Relaxed surfaces of In2Zn5Te8 (P2)

Miller indices refer to the conventional cell with roughly a = 6.1 Å, b = 12.3 Å, c = 6.1 Å, beta = 90.1°. A slab's termination, or an adsorbate's site, needn't be the most stable one. Unless it was free, the lattice is the bulk crystal's, which may come from another functional.

A (001) slab (4 In, 16 Te and 10 Zn atoms), relaxed in r2SCAN+rVV10 with the first 15 atoms held:
30
Lattice="6.1341 0 0 0 12.2405 0 0 0 28.0413" pbc="T T F"
Te 1.579 4.722 11.827
Te 4.58 7.731 11.751
Te 1.351 10.763 11.921
Te 4.667 1.447 11.982
Zn 3.039 3.044 13.289
Zn 6.107 6.267 13.289
Zn 3.039 9.279 13.289
Te 1.412 1.447 14.596
Te 4.728 10.763 14.658
Te 4.5 4.722 14.752
Te 1.499 7.731 14.827
In 6.093 3.041 16.349
Zn 3.026 6.256 16.349
Zn 6.093 9.285 16.349
In 3.026 12.147 16.349
Te 1.617 1.641 8.346
Zn 3.005 9.259 8.543
Te 4.811 10.918 8.527
Te 1.251 7.534 8.564
In 6.129 2.971 10.136
In 2.93 0.098 10.235
Zn 6.124 9.313 10.24
Zn 2.647 6.63 10.511
Te 4.402 7.892 17.839
Te 1.512 4.77 17.926
Te 1.374 10.707 17.985
Te 4.661 1.421 18.107
Zn 3.481 3.505 19.149
Zn 5.491 5.981 19.11
Te 4.633 4.646 21.045

A (101) slab (6 In, 24 Te and 15 Zn atoms), relaxed in r2SCAN+rVV10 with the first 15 atoms held:
45
Lattice="8.6841 0 0 0 12.2405 0 0 0 25.46" pbc="T T F"
Te 4.252 10.794 11.492
Zn 2.176 2.961 11.712
Zn 6.518 2.956 11.712
Te 0 4.509 11.706
Te 4.353 4.509 11.718
Zn 2.176 9.197 11.712
In 6.518 9.199 11.712
Te 0.101 10.794 11.931
Te 2.171 7.518 13.779
In 4.342 0.094 13.873
Te 1.943 1.477 13.873
Te 6.742 1.477 13.873
Zn 0 5.973 13.873
Zn 4.342 5.984 13.873
Te 6.514 7.518 13.967
Te 4.497 10.414 6.482
Te 0.007 4.672 7.19
Te 4.349 4.678 7.22
Te 8.64 10.801 7.163
Zn 6.466 9.439 7.739
In 2.341 9.49 7.764
Zn 2.159 3.468 7.973
Zn 6.538 3.46 7.98
Te 6.247 1.443 9.529
Te 2.426 1.452 9.524
Zn 0 5.908 9.487
Zn 4.357 5.911 9.506
Te 6.523 7.511 9.454
In 8.678 0.135 9.598
Te 2.183 7.495 9.663
Te 8.583 10.692 15.778
Te 4.328 4.488 15.988
Te 8.679 4.464 15.987
Zn 2.198 2.892 16.11
Zn 6.471 2.912 16.088
In 2.208 9.186 16.124
Zn 6.476 9.154 16.181
Te 4.439 10.832 16.288
Zn 8.63 6.438 17.625
In 8.668 0.562 17.689
Zn 4.367 6.443 17.652
Te 6.236 1.519 18.235
Te 2.361 1.589 18.318
Te 2.152 7.581 18.432
Te 6.502 7.69 18.367

A (021) slab (6 In, 24 Te and 15 Zn atoms), relaxed in r2SCAN+rVV10 with the first 15 atoms held:
45
Lattice="6.1341 0 0 -0.0552 17.3095 0 0 0 25.3862" pbc="T T F"
Te 4.555 0.047 11.507
Te 4.756 8.579 11.497
Zn 3.081 2.261 11.552
Te 4.607 4.38 11.586
Zn 3.067 6.562 11.578
In 3.053 10.753 11.715
Zn 3.039 15.135 11.66
Te 4.667 13.082 11.865
Zn 0 4.432 13.708
Zn -0.014 8.729 13.738
Te 1.412 14.93 13.714
Te 1.607 2.305 13.766
Te 1.527 6.555 13.761
In -0.041 17.297 13.825
Te 1.351 10.97 13.889
Te 4.552 8.849 6.626
Te 4.611 13.044 7.014
Te 4.757 0.082 7.082
Te 4.827 4.349 7.136
Zn 3.381 10.826 7.719
Zn 3.536 2.226 7.844
In 3.47 6.7 7.813
Zn 3.48 15.233 7.774
Zn 6.102 0.081 9.338
Te 1.518 2.23 9.44
Zn 0.049 4.442 9.434
Te 1.42 10.584 9.364
In 6.039 12.928 9.444
Te 1.525 15.275 9.453
Te 1.363 6.704 9.557
Te 4.621 12.908 15.675
Te 4.503 4.355 15.797
Zn 3.038 6.586 15.947
Te 4.529 8.721 15.852
Zn 2.961 10.918 16.017
Zn 3.032 2.05 16.063
Te 4.744 0.089 16.221
In 2.976 15.123 16.16
Zn 0.381 8.795 17.464
Zn 0.33 12.99 17.493
In 0.525 4.324 17.57
Te 1.719 6.693 18.247
Te 1.679 2.039 18.254
Te 1.606 10.86 18.263
Te 1.313 15.185 18.293

A (120) slab (6 In, 24 Te and 15 Zn atoms), relaxed in r2SCAN+rVV10 with the first 15 atoms held:
45
Lattice="6.1194 0 0 0.0554 17.3303 0 0 0 25.3993" pbc="T T F"
Te 4.8 8.757 11.503
Zn 3.115 10.772 11.58
Te 4.644 12.956 11.596
Zn 3.129 15.082 11.557
Te 4.733 17.204 11.607
In 3.087 2.194 11.667
In 3.101 6.58 11.72
Te 4.847 4.344 11.775
Zn 0.042 8.605 13.75
Zn 0.055 12.904 13.716
Te 1.525 15.127 13.679
Zn 0.014 0.021 13.832
Te 1.328 2.297 13.817
Te 1.586 10.784 13.763
Te 1.403 6.357 13.897
Te 4.579 8.637 6.515
Te 4.823 4.22 7.084
Te 4.911 13.037 7.121
Te 4.816 17.28 7.072
Zn 3.527 2.085 7.78
In 3.419 6.509 7.756
In 3.491 10.772 7.831
Zn 3.584 15.148 7.822
Te 1.472 2.147 9.315
Te 1.586 15.129 9.417
Zn 6.137 17.268 9.361
Zn 6.077 4.367 9.463
Te 1.298 6.667 9.45
Te 1.391 10.627 9.539
Zn 0.105 12.925 9.478
Te 4.662 4.438 15.655
Te 4.576 8.627 15.849
Te 4.676 12.882 15.868
Zn 3.035 6.445 16.047
Zn 3.067 10.77 16.008
Te 4.881 0.008 16.143
In 3.089 15.255 16.134
In 3.076 2.198 16.174
Zn 0.4 4.365 17.468
Zn 0.463 8.621 17.476
Zn 0.586 12.926 17.569
Te 1.332 2.13 18.238
Te 1.637 6.493 18.25
Te 1.719 10.734 18.232
Te 1.487 15.156 18.302

A (10-1) slab (6 In, 24 Te and 15 Zn atoms), relaxed in r2SCAN+rVV10 with the first 15 atoms held:
45
Lattice="8.645 0 0 0 12.2405 0 0 0 25.5195" pbc="T T F"
Te 0.005 1.477 11.512
Zn 2.166 2.961 11.741
Zn 6.489 2.956 11.741
Te 0.1 7.518 11.74
Te 4.233 7.518 11.741
Zn 2.166 9.197 11.741
In 6.489 9.199 11.741
Te 4.328 1.477 11.969
Te 2.391 10.794 13.816
In 0.01 0.094 13.912
Te 2.166 4.509 13.917
Te 6.5 4.509 13.906
Zn 0.01 5.984 13.912
Zn 4.333 5.973 13.912
Te 6.275 10.794 14.007
Te 8.619 1.65 6.69
Te 4.296 1.489 7.145
Te 4.385 7.36 7.211
Te 8.54 7.366 7.25
Zn 2.002 2.636 7.764
Zn 6.593 2.639 7.763
In 2.156 8.731 8.034
Zn 6.434 8.712 8.01
Te 6.71 10.807 9.429
Zn 4.318 6.001 9.539
Zn 8.631 5.995 9.548
In 4.327 0.113 9.566
Te 2.153 4.515 9.574
Te 6.472 4.513 9.584
Te 1.884 10.875 9.669
Te 4.343 1.572 15.833
Te 4.416 7.587 15.99
Te 8.545 7.553 16.018
Zn 2.134 2.987 16.191
Zn 6.547 2.988 16.176
In 2.123 9.261 16.161
Zn 6.521 9.284 16.183
Te 0.018 1.447 16.328
Zn 0.011 5.586 17.726
Zn 4.339 5.617 17.679
In 4.437 11.796 17.708
Te 2.188 4.439 18.41
Te 6.485 4.418 18.405
Te 6.704 10.532 18.391
Te 2.048 10.707 18.463

A (011) slab (4 In, 16 Te and 10 Zn atoms), relaxed in r2SCAN+rVV10 with the first 13 atoms held:
30
Lattice="6.1341 0 0 -0.0276 13.6849 0 0 0 26.0889" pbc="T T F"
Zn -0.014 9.673 10.706
Zn 3.067 2.723 10.76
Te 4.528 4.878 11.318
Te 1.351 11.751 11.558
Zn 3.053 6.964 12.06
Te 1.44 1.878 12.643
Te 4.58 8.964 12.762
Zn 3.039 11.036 13.445
In 6.12 4.088 13.498
Te 4.728 12.975 14.006
Te 1.579 6.306 14.175
Zn 6.107 8.342 14.792
In 3.053 1.284 14.9
Te 1.72 13.042 7.067
In 0.407 1.078 8.607
Te 1.708 3.554 8.628
Te 4.778 10.064 8.562
In 3.05 12 9.29
Zn 0.537 5.456 9.898
Te 1.681 7.692 9.993
Te 4.563 0.611 10.432
Te 1.547 10.338 15.557
Zn 3.505 5.732 15.755
Te 4.684 3.429 15.857
Zn 6.017 12.359 16.191
Te 4.87 7.461 17.025
Zn 3.557 9.633 16.99
Te 1.279 0.844 17.098
Zn 2.981 12.903 17.737
Te 4.806 11.427 18.429

A (110) slab (4 In, 16 Te and 10 Zn atoms), relaxed in r2SCAN+rVV10 with the first 12 atoms held:
30
Lattice="6.1194 0 0 0.0277 13.6915 0 0 0 25.4285" pbc="T T F"
In 3.074 1.458 10.639
Te 1.559 6.092 11.247
Te 4.847 13.046 11.399
Zn 0.014 4.021 11.924
In 3.087 10.973 11.977
Te 4.677 8.753 12.654
Te 1.375 1.936 12.774
Zn 3.074 6.724 13.278
Te 4.588 4.719 13.988
Te 1.328 11.75 13.984
Zn 3.06 2.643 14.664
Zn 6.133 9.596 14.718
Te 4.021 12.1 7.381
Te 1.955 0.172 8.217
Te 4.689 7.566 8.295
Zn 3.409 9.779 8.438
Zn 6.056 12.378 9.196
Te 4.827 3.443 9.641
Zn 3.511 5.672 9.632
Te 1.307 10.176 9.847
Zn 6.039 8.031 10.53
Te 4.71 0.654 15.032
Te 1.644 7.565 15.343
Zn 0.517 5.284 15.495
In 3.204 12.304 16.146
Zn 0.405 1.185 16.773
Te 1.701 3.423 16.79
Te 4.57 9.98 16.769
Te 1.595 13.114 18.251
In 1.111 10.032 18.37

A (111) slab (6 In, 24 Te and 15 Zn atoms), relaxed in r2SCAN+rVV10 with the first 18 atoms held:
45
Lattice="8.6841 0 0 -4.3317 12.9813 0 0 0 26.1377" pbc="T T F"
Te 2.182 8.497 10.816
Zn 2.176 3.512 11.248
Zn 6.518 3.507 11.246
Te 0 4.974 11.757
Te 4.353 4.97 11.769
In 4.342 0.088 12.331
Te 1.943 1.393 12.791
Te 6.742 1.393 12.791
In -2.166 9.394 13.325
Zn 2.176 9.392 13.324
Te 4.252 10.971 13.649
Te 0.101 10.824 14.062
Zn 0 5.632 14.288
Zn 4.342 5.643 14.292
Te 2.171 7.121 14.714
Te -2.171 7.058 14.892
Zn 2.166 2.068 15.322
Zn 6.508 2.072 15.323
Te 4.346 6.576 7.622
Te 0.012 6.663 7.609
Zn 2.127 5.247 7.952
Zn 6.569 5.251 7.956
In 1.913 10.332 8.476
Te 2.462 2.801 8.677
Te 6.294 2.791 8.666
In 0.044 1.59 8.974
Te -0.047 12.329 9.558
Te 4.159 11.97 9.749
Zn -2.17 11.001 9.802
Zn 0.062 7.092 10.211
Zn 4.287 7.065 10.197
Te -2.171 8.528 10.637
Te -0.003 3.536 15.82
Te 4.335 3.537 15.803
In 4.345 11.623 16.406
Te 6.389 0.136 17.031
Te 2.251 0.158 17.062
In 2.073 8.018 17.449
Zn -2.108 7.948 17.48
Te -0.137 9.621 17.676
Zn -0.05 4.893 18.006
Zn 4.367 4.907 17.986
Te 4.421 9.396 18.129
Te 2.157 5.721 19.099
Te 6.502 5.833 19.079

A (111) slab (6 In, 24 Te and 15 Zn atoms), relaxed in r2SCAN+rVV10 with the first 18 atoms held:
45
Lattice="8.6841 0 0 -4.3317 12.9813 0 0 0 26.1377" pbc="T T F"
Te 2.182 8.497 10.816
Zn 2.176 3.512 11.248
Zn 6.518 3.507 11.246
Te 0 4.974 11.757
Te 4.353 4.97 11.769
In 4.342 0.088 12.331
Te 1.943 1.393 12.791
Te 6.742 1.393 12.791
In -2.166 9.394 13.325
Zn 2.176 9.392 13.324
Te 4.252 10.971 13.649
Te 0.101 10.824 14.062
Zn 0 5.632 14.288
Zn 4.342 5.643 14.292
Te 2.171 7.121 14.714
Te -2.171 7.058 14.892
Zn 2.166 2.068 15.322
Zn 6.508 2.072 15.323
Te 0.008 6.648 7.608
Te 4.337 6.58 7.618
Zn 2.128 5.24 7.954
Zn 6.555 5.252 7.956
In 1.883 10.326 8.469
Te 2.467 2.791 8.676
Te 6.265 2.793 8.667
In 0.028 1.603 8.976
Te -0.065 12.351 9.56
Zn -2.196 11.024 9.814
Te 4.123 11.984 9.762
Zn 0.061 7.097 10.208
Zn 4.289 7.072 10.196
Te -2.173 8.536 10.631
Te -0.003 3.531 15.823
Te 4.333 3.537 15.804
In 4.346 11.663 16.407
Te 2.289 0.126 17.033
Te 6.364 0.114 17.006
In 2.061 8.057 17.433
Zn -2.121 7.975 17.46
Te -0.156 9.63 17.823
Zn -0.05 4.91 18
Zn 4.36 4.931 17.975
Te 4.414 9.413 18.108
Te 2.151 5.751 19.084
Te 6.5 5.854 19.063
